Relaxed structures from a DFT study of an O vacancy holding one H in amorphous Ga-Zn oxide (Ga:Zn = 5:1)

They can include metastable forms and reference structures, such as a clean host or a free molecule. Learned potentials proposed many of the starting structures, and made any amorphous part.

A periodic cell (Ga60HO101Zn12, charge +1), relaxed in HSE06:
174
Lattice="12.8622 0 0 0 12.8622 0 0 0 12.8622" pbc="T T T"
O 10.473 0.922 0.121
O 12.276 6.553 0.127
Ga 9.243 4.282 0.197
O 9.583 8.224 0.196
O 7.557 0.881 0.284
O 2.559 2.205 0.262
O 2.121 5.806 0.545
O 6.701 8.314 0.491
Ga 2.512 9.943 0.486
O 7.916 5.555 0.568
O 4.982 6.032 0.676
O 1.069 8.807 0.758
O 5.681 11.079 0.931
Ga 8.181 7.264 1.002
O 3.804 8.706 1.041
Ga 9.82 9.895 1.015
O 0.314 0.329 1.169
O 2.746 11.58 1.318
O 0.392 3.966 1.532
O 8.856 3.014 1.601
O 10.509 4.983 1.601
Ga 11.395 0.637 1.652
O 4.699 1.128 1.71
Ga 3.55 5.576 1.657
Ga 6.64 9.749 1.698
Ga 12.241 5.534 1.765
Ga 7.546 1.735 1.897
O 8.328 10.451 1.933
Zn 4.532 12.103 2.075
O 3.486 3.833 2.345
Zn 12.791 8.606 2.273
O 10.969 9.337 2.346
Ga 1.71 3.172 2.496
Ga 1.524 12.467 2.454
O 6.417 3.014 2.697
O 10.688 12.182 2.681
O 11.144 2.021 2.85
Ga 10.195 3.61 2.811
O 8.402 7.704 2.778
Ga 4.657 2.489 2.894
O 0.519 10.959 2.864
O 12.851 6.758 2.983
Zn 3.942 8.381 2.997
O 1.937 1.463 3.076
O 7.659 0.451 3.205
O 5.819 8.999 3.176
O 6.28 5.996 3.424
O 3.476 6.393 3.362
Zn 8.851 11.706 3.414
Ga 7.158 4.4 3.645
Ga 11.65 10.808 3.587
Ga 9.593 8.628 3.923
O 8.909 4.481 4.028
Ga 6.838 7.696 4.017
O 5.066 11.957 4.002
O 1.386 4.038 4.15
O 11.39 4.435 4.202
O 3.125 9.624 4.211
O 12.808 9.187 4.335
O 2.234 12.182 4.275
Zn 11.116 0.989 4.481
Ga 2.209 5.619 4.547
Ga 1.45 10.342 4.469
O 10.051 10.353 4.488
Ga 6.595 12.754 4.604
Ga 2.709 1.026 4.739
O 4.282 1.996 4.691
O 10.623 7.23 4.665
Ga 12.486 7.456 4.832
H 12.531 1.92 4.933
Ga 5.022 5.678 4.866
Ga 10.111 5.502 4.99
Ga 12.692 3.495 5.053
O 6.042 4.132 5.122
O 8.093 8.478 5.136
Ga 4.354 10.671 5.117
O 12.093 12.213 5.087
O 7.684 11.421 5.238
O 1.295 6.878 5.397
O 5.554 7.252 5.549
O 9.636 0.52 5.559
O 3.507 5.144 5.799
O 6.593 1.098 6.028
Ga 5.56 2.654 6.061
Ga 7.32 9.853 6.086
Zn 10.27 11.633 6.063
O 5.503 9.692 6.201
O 1.663 1.203 6.259
O 1.192 10.723 6.337
Ga 0.6 12.506 6.293
Ga 8.401 1.281 6.648
O 8.285 3.075 6.719
O 3.725 11.517 6.667
O 0.05 3.783 6.795
O 10.195 5.441 6.84
O 12.394 7.622 6.881
O 2.963 8.579 6.933
Ga 4.761 8.041 7.042
Ga 1.403 7.567 7.187
O 10.8 10.285 7.263
Ga 1.191 2.593 7.467
O 4.99 3.34 7.639
Ga 2.5 10.253 7.62
Ga 3.557 5.009 7.669
Ga 9.198 4.168 7.754
O 7.84 9.442 7.811
Ga 11.258 6.633 7.865
O 12.845 12.438 8.008
O 4.778 6.319 8.128
Zn 12.474 10.495 8.102
O 8.907 0.474 8.239
Ga 4.783 11.831 8.151
O 2.547 3.6 8.271
O 1.994 6.218 8.271
Ga 9.589 9.496 8.305
O 9.937 7.705 8.633
O 4.307 0.602 8.746
O 1.068 9.272 8.667
O 6.449 11.408 8.699
O 5.028 8.731 8.808
O 8.192 5.26 8.922
O 10.159 3.28 9.044
O 0.909 1.865 9.135
Ga 4.859 2.29 9.158
O 3.404 10.885 9.159
O 12.064 5.784 9.284
Ga 6.602 9.616 9.333
Ga 9.828 1.522 9.415
Zn 8.06 12.124 9.588
Ga 0.159 0.181 9.745
Ga 8.687 6.895 9.743
Ga 0.984 6.002 9.776
Ga 5.424 6.944 9.797
O 9.494 10.549 9.808
O 6.563 2.509 9.853
Ga 2.047 3.033 10.012
O 7.169 7.861 9.982
Ga 7.139 4.263 10.059
O 12.524 11.048 10.246
O 11.355 0.914 10.283
Zn 10.841 4.678 10.33
Zn 3.341 0.1 10.395
Ga 3.917 9.504 10.406
O 3.643 2.381 10.582
Ga 0.721 9.356 10.552
O 5.886 5.392 10.701
O 1.46 4.567 10.796
O 8.74 1.097 10.863
O 1.166 7.476 10.899
O 5.539 10.181 10.95
Ga 10.896 10.528 10.978
O 1.534 0.028 11.057
O 9.835 6.299 11.065
O 4.339 7.751 11.126
O 11.742 8.877 11.245
O 2.365 9.873 11.462
O 7.664 11.7 11.492
O 8.047 3.742 11.615
Ga 7.227 2.06 11.661
O 4.712 0.135 11.814
Ga 11.328 2.045 11.804
O 0.231 2.372 11.937
O 10.69 3.73 11.971
Ga 10.924 7.422 12.04
Ga 5.94 11.616 12.055
Ga 8.979 12.732 12.344
Ga 1.26 1.015 12.583
O 5.748 2.866 12.588
Zn 1.243 4.007 12.638
O 10.189 11.162 12.574
Zn 6.195 4.79 12.658
Ga 1.173 7.195 12.72
Ga 4.33 1.728 12.766
Ga 4.994 7.743 12.851

A periodic cell (Ga60HO101Zn12, charge +1), relaxed in r2SCAN:
174
Lattice="12.8622 0 0 0 12.8622 0 0 0 12.8622" pbc="T T T"
O 12.339 6.501 0.045
Ga 4.405 1.651 0.102
O 10.629 1.016 0.294
Ga 9.319 4.269 0.257
O 9.656 8.191 0.25
O 7.6 0.877 0.408
O 2.612 2.168 0.38
O 2.211 5.803 0.44
O 6.768 8.292 0.486
Ga 2.628 9.941 0.453
O 7.978 5.528 0.709
O 5.057 6.014 0.692
O 1.153 8.829 0.706
Ga 9.867 9.903 0.95
O 5.725 11.088 0.94
O 3.88 8.677 1.025
O 0.479 0.312 1.08
Ga 8.238 7.253 1.068
O 2.904 11.546 1.304
O 0.512 3.939 1.411
O 8.967 2.966 1.634
Ga 3.591 5.55 1.621
O 10.558 4.899 1.661
Ga 12.281 5.458 1.676
Ga 6.668 9.73 1.682
Ga 11.691 0.812 1.761
O 8.354 10.485 1.817
O 4.783 1.085 1.868
Ga 7.659 1.73 2.025
Ga 1.879 3.003 2.241
Zn 12.828 8.722 2.158
O 11.13 9.59 2.218
Zn 4.652 12.042 2.224
O 3.617 3.8 2.317
Ga 1.696 12.465 2.386
O 6.532 3.006 2.828
O 0.05 6.789 2.795
O 8.395 7.806 2.83
O 10.76 12.459 2.762
O 0.578 11.094 2.918
Ga 4.763 2.497 3.012
Ga 10.05 3.671 3.037
Zn 3.966 8.361 2.96
O 2.006 1.374 3.099
Zn 8.94 11.782 3.134
O 11.935 2.083 3.159
O 5.828 9.017 3.172
O 7.734 0.402 3.315
O 3.404 6.372 3.332
O 6.199 6.037 3.409
Ga 11.671 10.948 3.572
Ga 7.136 4.487 3.755
O 1.437 3.907 3.972
O 8.844 4.92 4.039
H 9.699 2.504 4.097
Ga 6.796 7.71 4.061
Ga 9.501 8.694 4.057
O 5.325 11.838 4.083
O 2.628 12.027 4.147
O 11.446 4.659 4.173
O 0.016 9.169 4.238
O 3.154 9.496 4.253
O 9.966 10.456 4.326
Ga 1.52 10.337 4.416
Zn 10.957 1.005 4.528
Ga 12.633 3.3 4.46
Ga 2.112 5.53 4.453
Ga 12.502 7.416 4.533
O 10.66 7.366 4.716
Ga 2.78 0.879 4.758
O 4.279 1.976 4.76
Ga 4.909 5.717 4.818
Ga 6.775 12.693 4.797
Ga 10.159 5.625 5.078
Ga 4.324 10.677 5.115
O 12.014 12.224 5.085
O 5.945 4.173 5.159
O 8.032 8.49 5.23
O 1.028 6.608 5.424
O 5.491 7.259 5.549
O 9.591 0.568 5.724
O 7.781 11.44 5.696
O 3.4 5.178 5.75
Zn 9.901 11.585 6.046
O 6.603 1.166 6.109
O 12.409 2.65 6.12
Ga 5.498 2.674 6.104
O 1.697 0.946 6.234
O 5.431 9.677 6.281
Ga 7.242 9.809 6.274
O 1.167 10.673 6.264
Ga 0.434 12.426 6.359
O 3.694 11.532 6.67
Ga 8.389 1.415 6.768
O 8.27 3.214 6.766
O 10.293 5.531 6.914
O 2.902 8.568 6.92
Ga 1.403 7.497 7.086
O 12.449 7.894 7.096
Ga 4.697 8 7.07
O 10.633 10.184 7.09
Ga 0.953 2.381 7.22
Ga 3.457 4.93 7.61
Zn 12.446 10.073 7.638
Ga 2.473 10.281 7.648
O 4.825 3.362 7.665
Ga 9.276 4.234 7.801
O 2.162 3.6 7.939
Ga 11.302 6.773 7.944
O 7.808 9.238 7.932
O 4.699 6.257 8.117
Ga 4.833 11.784 8.121
O 12.73 12.16 8.05
O 1.983 6.208 8.228
Ga 9.563 9.505 8.35
O 8.805 0.602 8.386
O 1.09 9.456 8.734
O 6.491 11.301 8.666
O 4.488 0.578 8.756
O 9.965 7.748 8.769
O 5.018 8.659 8.846
O 0.72 1.77 8.953
O 8.22 5.281 8.968
O 10.238 3.311 9.067
Ga 4.882 2.306 9.198
O 3.481 10.876 9.152
O 12.093 5.79 9.277
Ga 6.599 9.54 9.415
Ga 9.86 1.568 9.511
Zn 8.028 12.117 9.562
Ga 0.124 0.045 9.724
Ga 1.869 2.99 9.751
Ga 1.006 6.078 9.763
Ga 5.368 6.874 9.799
Ga 8.683 6.901 9.826
O 9.525 10.641 9.783
O 6.585 2.512 9.898
Ga 7.162 4.269 10.091
O 7.136 7.803 10.12
Zn 3.422 0.162 10.349
O 11.36 0.858 10.346
O 3.48 2.419 10.393
Zn 10.898 4.7 10.365
Ga 3.94 9.493 10.408
O 1.48 4.558 10.645
Ga 0.734 9.495 10.58
O 12.597 11.162 10.558
O 5.85 5.342 10.719
O 1.626 0.083 10.947
O 1.194 7.552 10.869
O 5.573 10.167 10.998
Ga 10.915 10.604 10.978
O 8.89 1.303 11.074
O 9.85 6.273 11.122
O 4.324 7.724 11.145
O 11.718 8.911 11.223
O 2.429 9.925 11.457
O 7.662 11.891 11.453
O 8.016 3.81 11.706
Ga 11.392 2.042 11.836
Ga 7.259 2.078 11.754
O 0.322 2.402 11.822
O 4.725 0.175 11.853
O 10.751 3.739 11.991
Ga 10.972 7.428 12.02
Ga 5.965 11.648 12.067
Ga 9.052 12.819 12.419
Ga 1.346 1.034 12.47
Zn 1.253 4.091 12.485
O 5.746 2.843 12.645
O 10.159 11.237 12.557
Zn 6.278 4.772 12.706
Ga 1.234 7.21 12.683
Ga 5.066 7.71 12.83

A periodic cell (Ga60HO101Zn12, charge +1), relaxed in HSE06:
174
Lattice="12.8622 0 0 0 12.8622 0 0 0 12.8622" pbc="T T T"
O 12.339 6.51 0.039
Ga 4.403 1.649 0.117
O 10.639 1.007 0.305
Ga 9.314 4.27 0.27
O 9.674 8.192 0.273
O 7.611 0.895 0.417
O 2.609 2.169 0.373
O 2.224 5.8 0.42
O 6.778 8.285 0.487
Ga 2.636 9.932 0.454
O 7.994 5.543 0.71
O 5.056 6.014 0.699
O 1.184 8.803 0.713
Ga 9.875 9.918 0.933
O 5.749 11.093 0.931
O 3.899 8.686 1.025
O 0.489 0.309 1.094
Ga 8.252 7.261 1.082
O 2.909 11.527 1.319
O 0.537 3.956 1.415
O 8.962 2.976 1.647
Ga 3.587 5.545 1.617
O 10.57 4.883 1.662
Ga 12.284 5.453 1.657
Ga 6.672 9.724 1.673
Ga 11.7 0.808 1.769
O 8.361 10.465 1.814
O 4.768 1.085 1.877
Ga 7.672 1.728 2.04
Zn 12.822 8.697 2.135
O 11.211 9.694 2.121
Zn 4.672 12.036 2.225
Ga 1.88 3.005 2.252
O 3.616 3.796 2.32
Ga 1.72 12.47 2.391
O 6.535 2.994 2.848
O 0.016 6.786 2.784
O 8.398 7.8 2.849
O 10.76 12.476 2.787
Ga 4.764 2.495 3.015
Ga 10.054 3.676 3.041
Zn 3.965 8.364 2.966
O 0.597 11.146 2.977
O 2.015 1.374 3.103
Zn 8.946 11.762 3.123
O 11.946 2.078 3.165
O 5.835 9.003 3.155
O 7.747 0.39 3.313
O 3.394 6.367 3.318
O 6.202 6.022 3.433
Ga 11.678 10.948 3.55
Ga 7.141 4.475 3.771
O 1.432 3.908 3.974
H 9.695 2.506 4.096
O 8.846 4.911 4.05
Ga 6.782 7.705 4.062
Ga 9.47 8.665 4.114
O 5.349 11.829 4.089
O 11.441 4.649 4.184
O 0.025 9.161 4.202
O 2.68 12.032 4.159
O 3.154 9.504 4.256
O 9.985 10.413 4.295
Ga 2.123 5.524 4.447
Ga 1.522 10.332 4.421
Zn 10.949 0.992 4.524
Ga 12.632 3.298 4.46
Ga 12.501 7.417 4.521
O 10.661 7.354 4.726
Ga 2.786 0.883 4.761
O 4.282 1.98 4.763
Ga 4.925 5.705 4.841
Ga 6.797 12.684 4.799
Ga 10.163 5.611 5.087
Ga 4.305 10.707 5.116
O 11.984 12.2 5.11
O 5.957 4.166 5.176
O 8.002 8.472 5.251
O 1.034 6.609 5.398
O 5.476 7.26 5.551
O 9.584 0.563 5.729
O 3.406 5.171 5.743
O 7.799 11.415 5.672
Zn 9.929 11.573 6.017
O 6.614 1.159 6.102
Ga 5.506 2.661 6.104
O 12.417 2.659 6.121
O 1.68 0.945 6.217
O 5.414 9.678 6.268
Ga 7.22 9.812 6.28
O 1.166 10.675 6.259
Ga 0.427 12.423 6.355
O 3.684 11.523 6.691
Ga 8.395 1.415 6.77
O 8.274 3.208 6.771
O 10.285 5.528 6.919
O 2.886 8.556 6.927
Ga 1.398 7.472 7.068
O 12.454 7.873 7.087
Ga 4.684 8.006 7.066
O 10.631 10.181 7.099
Ga 0.952 2.377 7.217
Ga 3.457 4.926 7.603
Zn 12.445 10.084 7.634
O 4.826 3.343 7.66
Ga 2.462 10.267 7.651
Ga 9.267 4.236 7.804
O 2.171 3.594 7.919
Ga 11.3 6.77 7.941
O 7.803 9.242 7.927
O 4.684 6.255 8.118
Ga 4.811 11.773 8.143
O 12.743 12.171 8.051
O 1.97 6.191 8.218
Ga 9.554 9.502 8.345
O 8.797 0.624 8.399
O 6.479 11.283 8.642
O 1.074 9.465 8.737
O 4.498 0.566 8.783
O 9.956 7.745 8.751
O 5.013 8.647 8.841
O 0.727 1.779 8.95
O 8.217 5.275 8.979
O 10.229 3.32 9.066
Ga 4.892 2.299 9.194
O 3.472 10.848 9.152
O 12.089 5.797 9.277
Ga 6.587 9.53 9.401
Ga 9.855 1.583 9.519
Zn 8.012 12.11 9.531
Ga 0.116 0.058 9.724
Ga 1.88 3.002 9.725
Ga 1 6.074 9.757
Ga 5.363 6.874 9.795
Ga 8.68 6.903 9.814
O 9.517 10.633 9.777
O 6.582 2.521 9.911
Ga 7.154 4.274 10.102
O 7.132 7.799 10.1
O 11.361 0.883 10.342
Zn 3.411 0.203 10.371
O 3.48 2.425 10.371
Zn 10.883 4.708 10.366
Ga 3.942 9.492 10.416
O 1.471 4.55 10.631
Ga 0.729 9.505 10.578
O 12.587 11.171 10.554
O 5.845 5.348 10.716
O 1.185 7.548 10.86
O 1.609 0.102 10.951
O 5.576 10.178 10.983
Ga 10.908 10.612 10.968
O 8.912 1.348 11.098
O 9.854 6.301 11.109
O 4.342 7.734 11.15
O 11.716 8.925 11.228
O 7.632 11.966 11.423
O 2.425 9.916 11.461
O 7.994 3.826 11.723
Ga 11.372 2.049 11.847
Ga 7.259 2.089 11.766
O 4.704 0.171 11.874
O 0.297 2.405 11.858
O 10.725 3.742 11.989
Ga 10.974 7.441 12.018
Ga 5.958 11.655 12.057
Ga 9.044 12.84 12.407
Ga 1.327 1.041 12.478
Zn 1.287 4.071 12.481
O 10.116 11.245 12.524
O 5.738 2.838 12.649
Zn 6.28 4.775 12.71
Ga 1.239 7.202 12.668
Ga 5.073 7.705 12.837

A periodic cell (Ga60HO101Zn12, charge +1), relaxed in r2SCAN:
174
Lattice="12.8622 0 0 0 12.8622 0 0 0 12.8622" pbc="T T T"
Ga 4.399 1.615 0.074
O 12.351 6.522 0.08
O 10.565 0.899 0.186
O 2.63 2.125 0.175
O 9.63 8.266 0.217
Ga 9.344 4.304 0.337
O 7.681 0.96 0.432
O 6.748 8.282 0.431
O 2.122 5.686 0.455
Ga 2.537 9.89 0.475
O 5.012 6.005 0.673
O 7.985 5.517 0.785
O 1.11 8.734 0.849
O 5.78 11.127 0.937
O 0.543 0.057 0.954
Ga 8.242 7.281 1.024
O 3.843 8.652 0.958
Ga 9.977 9.958 1.059
O 2.918 11.485 1.304
Ga 11.653 0.252 1.481
O 0.458 3.75 1.462
Ga 12.449 5.414 1.621
Ga 3.551 5.539 1.602
Ga 6.683 9.722 1.64
O 10.636 5.093 1.681
O 4.729 1.082 1.855
O 9.147 3.017 1.851
O 8.384 10.385 1.916
Ga 7.786 1.771 2.059
Zn 4.654 12.026 2.218
O 10.781 11.763 2.263
O 3.546 3.794 2.352
Zn 12.804 8.35 2.373
O 11.017 9.173 2.39
Ga 1.714 12.401 2.405
H 12.213 2.249 2.591
Ga 1.78 3.14 2.583
O 6.59 3.04 2.778
O 8.36 7.71 2.801
O 11.704 1.482 2.893
O 0.346 6.491 2.931
Zn 3.966 8.373 2.896
Ga 4.805 2.526 2.952
O 0.621 11.009 2.977
O 1.888 1.393 3.106
Ga 10.315 3.857 3.054
O 5.803 9.013 3.098
Zn 9.007 11.788 3.151
O 7.85 0.425 3.321
O 3.419 6.427 3.257
O 6.237 6.029 3.379
Ga 11.711 10.74 3.631
Ga 7.213 4.523 3.754
Ga 9.495 8.774 3.851
Ga 6.779 7.738 4.021
O 5.408 11.819 4.048
O 1.24 4.101 4.128
O 2.726 12.062 4.093
O 8.988 4.763 4.199
O 3.194 9.498 4.234
Ga 1.919 5.852 4.327
O 12.776 9.114 4.318
Ga 1.512 10.162 4.426
O 9.971 10.52 4.378
Ga 12.279 3.938 4.621
Ga 2.815 0.914 4.698
O 4.303 2.011 4.695
Ga 4.853 5.733 4.737
O 10.505 7.542 4.777
Ga 6.823 12.704 4.769
Zn 11.369 1.214 4.869
O 12.044 12.219 5.015
O 5.951 4.205 5.101
O 8 8.639 5.086
Ga 4.332 10.723 5.083
Ga 12.353 7.46 5.164
Ga 10.03 5.852 5.272
O 11.875 5.538 5.398
O 1.311 7.136 5.437
O 5.492 7.263 5.496
O 9.688 0.731 5.61
O 3.313 5.247 5.621
O 7.834 11.551 5.791
O 12.335 2.617 5.941
O 6.633 1.203 6.032
Zn 9.951 11.694 6.025
Ga 5.528 2.71 6.051
O 1.697 0.987 6.155
Ga 7.271 9.868 6.231
O 1.24 10.666 6.227
Ga 0.539 12.382 6.23
O 5.456 9.727 6.252
Ga 8.415 1.431 6.706
O 3.732 11.593 6.653
O 8.172 3.219 6.812
Ga 4.75 8.026 7.03
O 2.993 8.642 6.994
Ga 0.903 2.418 7.086
O 9.886 5.744 7.107
O 12.356 7.782 7.094
O 10.677 10.324 7.181
Ga 1.421 7.681 7.266
Ga 3.393 5.006 7.468
O 4.779 3.368 7.582
Ga 2.523 10.329 7.608
O 2.088 3.669 7.792
Ga 9.081 4.28 7.892
O 7.803 9.188 7.869
O 12.804 12.322 7.936
Ga 11.21 6.729 8.033
Zn 12.367 10.401 8.046
O 4.681 6.261 8.069
Ga 4.874 11.77 8.109
O 8.84 0.577 8.305
O 1.953 6.248 8.264
Ga 9.538 9.514 8.305
O 4.582 0.568 8.742
O 1.073 9.344 8.651
O 6.517 11.27 8.68
O 5.043 8.653 8.829
O 0.649 1.878 8.853
O 10.006 7.831 8.932
Ga 4.905 2.328 9.108
O 10.147 3.353 9.082
O 8.123 5.327 9.107
O 3.467 10.889 9.145
O 12.055 5.738 9.318
Ga 6.615 9.518 9.407
Ga 9.814 1.59 9.465
Zn 8.03 12.137 9.547
Ga 0.101 0.168 9.632
Ga 1.877 3.049 9.599
Ga 0.98 6.007 9.788
Ga 5.322 6.877 9.768
O 9.433 10.609 9.784
O 6.564 2.568 9.903
Ga 8.679 6.946 9.909
O 3.45 2.406 10.235
Ga 7.085 4.315 10.216
O 7.12 7.827 10.158
O 12.479 11.056 10.202
Zn 3.407 0.221 10.279
O 11.331 0.891 10.286
Zn 10.841 4.682 10.421
Ga 3.9 9.494 10.401
Ga 0.704 9.397 10.543
O 1.458 4.486 10.661
O 1.574 0.043 10.82
O 5.776 5.398 10.799
O 1.181 7.496 10.878
Ga 10.858 10.528 10.932
O 8.821 1.267 10.996
O 5.528 10.152 10.992
O 4.261 7.724 11.11
O 9.842 6.266 11.198
O 11.761 8.907 11.284
O 2.334 9.888 11.457
O 7.612 11.899 11.453
O 4.69 0.155 11.81
Ga 11.356 2.021 11.831
Ga 7.246 2.076 11.754
O 8.004 3.804 11.795
O 0.271 2.305 11.871
Ga 5.911 11.624 12.041
O 10.725 3.714 12.06
Ga 10.964 7.439 12.088
Ga 1.359 0.94 12.407
Ga 9.014 12.78 12.364
Zn 1.441 3.842 12.523
O 10.152 11.172 12.51
O 5.724 2.829 12.635
Ga 1.246 7.183 12.697
Zn 6.272 4.752 12.8
Ga 5.05 7.697 12.78

A periodic cell (Ga60HO101Zn12, charge +1), relaxed in HSE06:
174
Lattice="12.8622 0 0 0 12.8622 0 0 0 12.8622" pbc="T T T"
Ga 4.401 1.613 0.075
O 12.343 6.528 0.087
O 10.578 0.881 0.185
O 2.635 2.121 0.151
O 9.634 8.262 0.223
Ga 9.34 4.301 0.344
O 7.695 0.97 0.44
O 2.128 5.696 0.448
O 6.746 8.278 0.431
Ga 2.536 9.883 0.473
O 5.007 6.004 0.673
O 7.994 5.525 0.773
O 1.114 8.729 0.847
O 5.789 11.121 0.928
O 0.546 0.059 0.97
Ga 8.243 7.284 1.023
O 3.844 8.652 0.958
Ga 9.97 9.953 1.06
O 2.912 11.47 1.313
Ga 11.657 0.254 1.492
O 0.473 3.768 1.468
Ga 12.446 5.416 1.625
Ga 3.547 5.54 1.6
Ga 6.684 9.716 1.635
O 10.64 5.08 1.679
O 4.721 1.086 1.854
O 9.142 3.019 1.859
O 8.381 10.381 1.912
Ga 7.791 1.769 2.07
Zn 4.66 12.025 2.21
O 3.546 3.794 2.347
O 10.789 11.764 2.268
Zn 12.798 8.351 2.367
O 11.013 9.181 2.39
Ga 1.719 12.396 2.413
H 12.204 2.248 2.609
Ga 1.781 3.151 2.59
O 6.592 3.032 2.792
O 8.361 7.718 2.796
O 11.689 1.486 2.897
Ga 4.805 2.527 2.947
O 0.338 6.495 2.927
Zn 3.967 8.375 2.902
O 0.622 11.016 2.998
O 1.885 1.405 3.103
Ga 10.315 3.856 3.052
O 5.809 9 3.088
Zn 9.01 11.777 3.145
O 7.855 0.419 3.324
O 3.42 6.424 3.253
O 6.25 6.021 3.399
Ga 11.711 10.74 3.632
Ga 7.217 4.512 3.769
Ga 9.498 8.769 3.852
Ga 6.783 7.736 4.018
O 1.247 4.114 4.128
O 5.407 11.818 4.052
O 2.731 12.081 4.089
O 8.992 4.759 4.2
O 3.192 9.515 4.229
Ga 1.931 5.856 4.329
O 12.778 9.11 4.314
Ga 1.507 10.155 4.432
O 9.978 10.513 4.377
Ga 12.291 3.942 4.625
Ga 2.811 0.928 4.688
O 4.303 2.016 4.686
Ga 4.87 5.73 4.751
O 10.505 7.535 4.772
Ga 6.825 12.699 4.767
Zn 11.367 1.214 4.885
O 12.05 12.221 5.028
O 5.956 4.199 5.109
O 7.999 8.636 5.079
Ga 4.33 10.729 5.089
Ga 12.353 7.455 5.158
Ga 10.034 5.849 5.269
O 11.873 5.539 5.387
O 1.309 7.13 5.434
O 5.5 7.258 5.503
O 9.688 0.727 5.63
O 3.324 5.254 5.62
O 7.831 11.539 5.779
O 12.35 2.623 5.94
O 6.637 1.201 6.023
Ga 5.526 2.7 6.044
Zn 9.952 11.685 6.023
O 1.699 0.993 6.146
O 5.454 9.716 6.237
Ga 7.266 9.862 6.223
O 1.252 10.673 6.224
Ga 0.552 12.382 6.231
Ga 8.411 1.427 6.71
O 3.735 11.575 6.665
O 8.18 3.212 6.809
Ga 4.745 8.025 7.025
O 2.985 8.629 6.995
Ga 0.912 2.419 7.084
O 9.893 5.731 7.101
O 12.357 7.763 7.085
O 10.678 10.339 7.209
Ga 1.413 7.672 7.262
Ga 3.391 5.013 7.464
O 4.784 3.348 7.575
Ga 2.52 10.312 7.608
O 2.098 3.672 7.782
Ga 9.077 4.278 7.885
O 7.807 9.198 7.86
O 12.839 12.336 7.944
Ga 11.21 6.722 8.027
O 4.673 6.257 8.073
Zn 12.364 10.435 8.081
Ga 4.858 11.761 8.128
O 8.824 0.593 8.321
O 1.943 6.245 8.264
Ga 9.536 9.512 8.309
O 1.065 9.34 8.651
O 6.506 11.256 8.666
O 4.585 0.557 8.76
O 5.041 8.643 8.822
O 0.662 1.895 8.851
O 9.997 7.823 8.909
Ga 4.917 2.318 9.101
O 10.138 3.355 9.075
O 8.124 5.318 9.106
O 3.461 10.865 9.142
O 12.052 5.742 9.318
Ga 6.607 9.508 9.388
Ga 9.807 1.599 9.471
Zn 8.021 12.122 9.531
Ga 0.104 0.195 9.631
Ga 1.892 3.063 9.585
Ga 0.973 6.005 9.788
Ga 5.323 6.876 9.766
O 9.428 10.594 9.792
O 6.564 2.569 9.91
Ga 8.677 6.943 9.892
O 7.119 7.822 10.133
O 3.457 2.414 10.215
Ga 7.084 4.313 10.215
O 12.467 11.05 10.2
Zn 3.402 0.252 10.299
O 11.336 0.914 10.275
Zn 10.825 4.684 10.416
Ga 3.904 9.494 10.406
Ga 0.702 9.392 10.54
O 1.455 4.483 10.652
O 1.561 0.06 10.826
O 5.78 5.399 10.789
O 1.17 7.49 10.881
Ga 10.853 10.524 10.938
O 8.846 1.297 11.019
O 5.533 10.158 10.978
O 4.277 7.733 11.11
O 9.844 6.285 11.18
O 11.759 8.908 11.286
O 7.598 11.95 11.439
O 2.333 9.876 11.456
O 4.681 0.146 11.824
Ga 11.34 2.022 11.836
Ga 7.255 2.082 11.762
O 7.991 3.813 11.799
O 0.251 2.304 11.904
Ga 5.911 11.624 12.034
O 10.703 3.711 12.054
Ga 10.961 7.441 12.085
Ga 1.344 0.946 12.418
Ga 9.013 12.789 12.363
Zn 1.445 3.839 12.52
O 10.132 11.166 12.508
O 5.726 2.821 12.635
Ga 1.236 7.181 12.697
Zn 6.27 4.754 12.791
Ga 5.047 7.694 12.786
